Relaxed structures from a DFT study of benzene adsorbed on bare cubic TaN(100), distorted

They can include metastable forms and reference structures, such as a clean host or a free molecule. Learned potentials proposed many of the starting structures, and made any amorphous part.

A slab (C6H6N48Ta48), relaxed in r2SCAN+rVV10 with the first 32 atoms held:
108
Lattice="12.4087 0 0 0 12.4087 0 0 0 26" pbc="T T F"
N 0 0 5
N 3.102 0 5
N 6.204 0 5
N 9.306 0 5
Ta 1.551 1.551 5
Ta 4.653 1.551 5
Ta 7.755 1.551 5
Ta 10.858 1.551 5
N 0 3.102 5
N 3.102 3.102 5
N 6.204 3.102 5
N 9.306 3.102 5
Ta 1.551 4.653 5
Ta 4.653 4.653 5
Ta 7.755 4.653 5
Ta 10.858 4.653 5
N 0 6.204 5
N 3.102 6.204 5
N 6.204 6.204 5
N 9.306 6.204 5
Ta 1.551 7.755 5
Ta 4.653 7.755 5
Ta 7.755 7.755 5
Ta 10.858 7.755 5
N 0 9.306 5
N 3.102 9.306 5
N 6.204 9.306 5
N 9.306 9.306 5
Ta 1.551 10.858 5
Ta 4.653 10.858 5
Ta 7.755 10.858 5
Ta 10.858 10.858 5
Ta 9.156 0.006 7.12
N 4.657 1.382 7.097
N 10.867 1.381 7.119
N 1.546 1.747 7.086
N 7.773 1.738 7.137
Ta 3.295 3.107 7.08
Ta 9.48 3.109 7.126
N 1.556 4.479 7.08
N 7.772 4.479 7.131
N 4.649 4.84 7.119
N 10.855 4.849 7.112
Ta 9.147 6.211 7.117
N 4.643 7.564 7.128
N 10.846 7.589 7.137
N 1.618 7.943 7.11
N 7.781 7.938 7.134
Ta 3.313 9.315 7.128
Ta 9.49 9.318 7.111
N 1.622 10.692 7.117
N 7.777 10.688 7.128
N 10.855 11.045 7.147
N 4.647 11.062 7.124
Ta 0.153 0.005 7.239
Ta 2.917 0.034 7.161
Ta 0.151 6.214 7.214
Ta 2.904 6.19 7.16
Ta 6.086 9.309 7.225
Ta 12.342 9.318 7.214
Ta 6.323 0.026 7.272
Ta 6.056 3.106 7.278
Ta 12.311 3.126 7.281
Ta 6.321 6.193 7.266
Ta 7.681 1.47 9.225
Ta 10.938 1.616 9.216
N 3.1 3.099 9.192
Ta 10.942 4.589 9.209
Ta 7.677 4.739 9.221
Ta 7.666 7.707 9.225
Ta 1.446 7.826 9.22
Ta 4.753 7.802 9.222
Ta 10.996 7.861 9.236
Ta 1.448 10.787 9.232
Ta 4.754 10.805 9.22
Ta 11.001 10.761 9.248
Ta 7.677 10.907 9.22
Ta 1.519 1.544 9.265
Ta 1.501 4.63 9.33
Ta 4.723 4.577 9.308
N 3.094 6.253 9.318
N 3.105 12.369 9.334
Ta 4.731 1.612 9.358
N 9.329 3.106 9.381
N 9.307 6.222 9.365
N 3.131 9.307 9.405
N 9.328 9.311 9.364
N 9.316 12.402 9.373
N 6.348 3.101 9.59
N 12.404 3.088 9.624
N 12.378 6.217 9.579
N 12.38 12.4 9.607
N 6.147 6.208 9.689
N 6.274 9.309 9.669
N 6.158 12.397 9.673
N 0.028 9.307 9.924
C 4.189 2.059 11.534
C 2.095 4.194 11.521
C 4.496 3.496 11.748
C 3.545 4.48 11.71
C 2.743 1.78 11.762
C 1.798 2.764 11.788
H 3.831 5.492 11.985
H 2.462 0.776 12.071
H 4.825 1.41 12.144
H 0.789 2.51 12.096
H 5.506 3.757 12.053
H 1.472 4.857 12.13

A slab (C6H6N48Ta48), relaxed in rev-vdW-DF2 with the first 32 atoms held:
108
Lattice="12.4534 0 0 0 12.4534 0 0 0 26.0936" pbc="T T F"
N 0 0 5.018
N 3.113 0 5.018
N 6.226 0 5.018
N 9.339 0 5.018
Ta 1.557 1.557 5.018
Ta 4.67 1.557 5.018
Ta 7.783 1.557 5.018
Ta 10.897 1.557 5.018
N 0 3.113 5.018
N 3.113 3.113 5.018
N 6.226 3.113 5.018
N 9.339 3.113 5.018
Ta 1.557 4.67 5.018
Ta 4.67 4.67 5.018
Ta 7.783 4.67 5.018
Ta 10.897 4.67 5.018
N 0 6.226 5.018
N 3.113 6.226 5.018
N 6.226 6.226 5.018
N 9.339 6.226 5.018
Ta 1.557 7.783 5.018
Ta 4.67 7.783 5.018
Ta 7.783 7.783 5.018
Ta 10.897 7.783 5.018
N 0 9.339 5.018
N 3.113 9.339 5.018
N 6.226 9.339 5.018
N 9.339 9.339 5.018
Ta 1.557 10.897 5.018
Ta 4.67 10.897 5.018
Ta 7.783 10.897 5.018
Ta 10.897 10.897 5.018
N 4.689 1.398 7.106
N 1.553 1.729 7.13
Ta 3.284 3.114 7.12
N 1.559 4.513 7.113
N 4.683 4.842 7.13
Ta 2.972 0.026 7.192
Ta 9.186 0.013 7.173
N 10.902 1.391 7.153
N 7.789 1.742 7.157
Ta 9.512 3.117 7.17
N 7.788 4.494 7.154
N 10.895 4.851 7.151
Ta 2.961 6.213 7.186
Ta 9.184 6.222 7.17
N 4.667 7.615 7.17
N 10.886 7.611 7.153
N 1.578 7.957 7.166
N 7.819 7.96 7.159
Ta 3.277 9.343 7.157
Ta 9.524 9.348 7.161
Ta 12.337 9.347 7.234
N 1.586 10.735 7.169
N 7.815 10.73 7.158
N 4.668 11.071 7.167
N 10.889 11.083 7.157
Ta 0.131 0.009 7.284
Ta 6.348 0.017 7.279
Ta 6.085 3.114 7.3
Ta 12.345 3.127 7.259
Ta 0.13 6.223 7.284
Ta 6.348 6.221 7.279
Ta 6.127 9.341 7.253
N 3.076 3.111 9.237
Ta 1.525 1.519 9.326
Ta 7.733 1.496 9.264
Ta 10.962 1.529 9.262
Ta 4.702 4.592 9.349
Ta 7.73 4.731 9.264
Ta 10.955 4.699 9.259
Ta 1.478 7.727 9.271
Ta 4.772 7.846 9.275
Ta 7.713 7.763 9.273
Ta 10.985 7.785 9.262
Ta 4.773 10.828 9.273
Ta 7.72 10.912 9.271
Ta 10.988 10.906 9.266
Ta 1.479 10.954 9.278
Ta 4.71 1.611 9.388
N 9.373 3.115 9.411
Ta 1.512 4.7 9.37
N 3.127 6.275 9.397
N 3.126 9.341 9.406
N 9.374 9.343 9.418
N 3.134 12.409 9.414
N 12.421 3.111 9.541
N 9.329 6.247 9.472
N 9.334 12.438 9.476
N 6.345 3.109 9.593
N 0.033 9.344 9.639
N 12.432 0.001 9.744
N 6.187 6.222 9.67
N 12.423 6.233 9.722
N 6.293 9.339 9.717
N 6.198 12.448 9.659
C 4.173 2.07 11.57
C 2.076 4.214 11.57
C 3.529 4.499 11.75
C 2.723 1.79 11.791
C 1.769 2.78 11.811
C 4.488 3.511 11.772
H 3.815 5.516 12.036
H 2.441 0.781 12.111
H 0.752 2.523 12.121
H 5.505 3.772 12.084
H 4.814 1.416 12.184
H 1.447 4.878 12.183

A slab (C6H6N48Ta48), relaxed in vdW-DF2 with the first 32 atoms held:
108
Lattice="12.7711 0 0 0 12.7711 0 0 0 26.7592" pbc="T T F"
N 0 0 5.146
N 3.193 0 5.146
N 6.385 0 5.146
N 9.578 0 5.146
Ta 1.596 1.596 5.146
Ta 4.789 1.596 5.146
Ta 7.981 1.596 5.146
Ta 11.175 1.596 5.146
N 0 3.193 5.146
N 3.193 3.193 5.146
N 6.385 3.193 5.146
N 9.578 3.193 5.146
Ta 1.596 4.789 5.146
Ta 4.789 4.789 5.146
Ta 7.981 4.789 5.146
Ta 11.175 4.789 5.146
N 0 6.385 5.146
N 3.193 6.385 5.146
N 6.385 6.385 5.146
N 9.578 6.385 5.146
Ta 1.596 7.981 5.146
Ta 4.789 7.981 5.146
Ta 7.981 7.981 5.146
Ta 11.175 7.981 5.146
N 0 9.578 5.146
N 3.193 9.578 5.146
N 6.385 9.578 5.146
N 9.578 9.578 5.146
Ta 1.596 11.175 5.146
Ta 4.789 11.175 5.146
Ta 7.981 11.175 5.146
Ta 11.175 11.175 5.146
Ta 9.523 0.153 7.331
N 4.769 1.424 7.275
N 11.291 1.467 7.345
N 1.635 1.771 7.332
Ta 9.64 3.05 7.339
Ta 3.444 3.205 7.329
N 1.643 4.582 7.306
N 11.123 4.88 7.322
N 4.762 5.002 7.306
Ta 9.511 6.535 7.33
N 4.732 7.821 7.335
N 1.64 8.141 7.338
Ta 9.642 9.446 7.336
N 1.654 10.979 7.332
N 8.036 11.093 7.346
N 4.73 11.379 7.331
N 7.886 1.743 7.4
N 8.034 4.712 7.353
Ta 0.188 6.342 7.393
Ta 2.947 6.358 7.387
N 11.281 7.836 7.368
N 7.885 8.151 7.386
Ta 3.435 9.597 7.383
Ta 6.19 9.614 7.406
N 11.125 11.275 7.357
Ta 0.192 12.751 7.42
Ta 2.961 12.766 7.38
Ta 6.415 0.035 7.532
Ta 6.206 3.22 7.456
Ta 12.755 3.204 7.541
Ta 6.424 6.407 7.517
Ta 12.728 9.577 7.517
N 3.22 3.196 9.468
Ta 11.348 4.647 9.548
Ta 7.845 4.978 9.548
Ta 11.313 11.023 9.544
Ta 7.847 11.328 9.543
N 3.186 0.005 9.579
N 9.544 0.012 9.595
Ta 7.805 1.448 9.608
Ta 1.483 1.698 9.608
Ta 11.306 1.726 9.569
N 9.649 3.214 9.584
Ta 4.915 4.858 9.597
N 3.18 6.403 9.577
N 9.552 6.426 9.597
Ta 4.939 7.85 9.562
Ta 7.833 7.863 9.579
Ta 1.439 8.09 9.552
Ta 11.3 8.118 9.559
N 3.173 9.568 9.573
N 9.597 9.592 9.606
Ta 1.438 11.039 9.555
Ta 4.957 11.357 9.569
Ta 4.856 1.596 9.684
Ta 1.526 4.646 9.73
N 6.511 3.225 9.781
N 12.751 6.367 9.792
N 6.403 9.604 9.77
N 12.736 12.752 9.802
N 12.671 3.17 10.275
N 6.39 6.415 10.318
N 0.005 9.568 10.293
N 6.398 12.758 10.318
C 4.379 2.159 11.932
C 2.24 4.263 11.967
C 3.695 4.582 12.148
C 2.943 1.854 12.226
C 4.669 3.612 12.15
C 1.972 2.82 12.268
H 5.681 3.886 12.431
H 3.963 5.593 12.438
H 2.693 0.842 12.53
H 5.054 1.521 12.509
H 0.98 2.555 12.611
H 1.609 4.927 12.566
